Relaxed crystal structures

LiSbTeO6 (P-31c), relaxed in r2SCAN:
{"group": "P-31c", "cell": {"a": 5.179, "c": 9.464}, "sites": [["Li", "2b", 0, 0, 0], ["Sb", "2c", "1/3", "2/3", 0.25], ["Te", "2d", "2/3", "1/3", 0.25], ["O", "12i", 0.0086, 0.3693, 0.637]]}

LiSbTeO6 (R3), relaxed in r2SCAN:
{"group": "R3", "cell": {"a": 5.06, "c": 13.367}, "sites": [["Li", "3a", 0, 0, 0.215], ["Sb", "3a", 0, 0, 0.0038], ["Te", "3a", 0, 0, 0.5045], ["O", "9b", 0.0419, 0.3267, 0.0958], ["O", "9b", 0.6773, 0.9724, 0.59]]}

TeO3 (R-3c), relaxed in r2SCAN:
{"group": "R-3c", "cell": {"a": 4.945, "c": 13.079}, "sites": [["Te", "6b", 0, 0, 0], ["O", "18e", 0.6356, 0, 0.25]]}

CsAsTeO6 (P312), relaxed in r2SCAN:
{"group": "P312", "cell": {"a": 5.029, "c": 6.883}, "sites": [["Cs", "1a", 0, 0, 0], ["As", "1d", "1/3", "2/3", 0.5], ["Te", "1f", "2/3", "1/3", 0.5], ["O", "6l", 0.0131, 0.3902, 0.6551]]}

CsAsTeO6 (Imma), relaxed in r2SCAN:
{"group": "Imma", "cell": {"a": 7.145, "b": 6.821, "c": 9.868}, "sites": [["Cs", "4e", 0, 0.25, 0.6339], ["As", "4a", 0, 0, 0], ["Te", "4c", 0.25, 0.25, 0.25], ["O", "4e", 0, 0.25, 0.9382], ["O", "4e", 0, 0.25, 0.329], ["O", "16j", 0.1875, 0.0449, 0.1256]]}

Sr3TeO4Br2 (Amm2), relaxed in r2SCAN:
{"group": "Amm2", "cell": {"a": 5.696, "b": 5.703, "c": 13.208}, "sites": [["Sr", "2a", 0, 0, 0], ["Sr", "2a", 0, 0, 0.3115], ["Sr", "2b", 0.5, 0, 0.5053], ["Te", "2b", 0.5, 0, 0.8435], ["Br", "2a", 0, 0, 0.6332], ["Br", "2b", 0.5, 0, 0.1448], ["O", "8f", 0.2714, 0.2292, 0.8991]]}
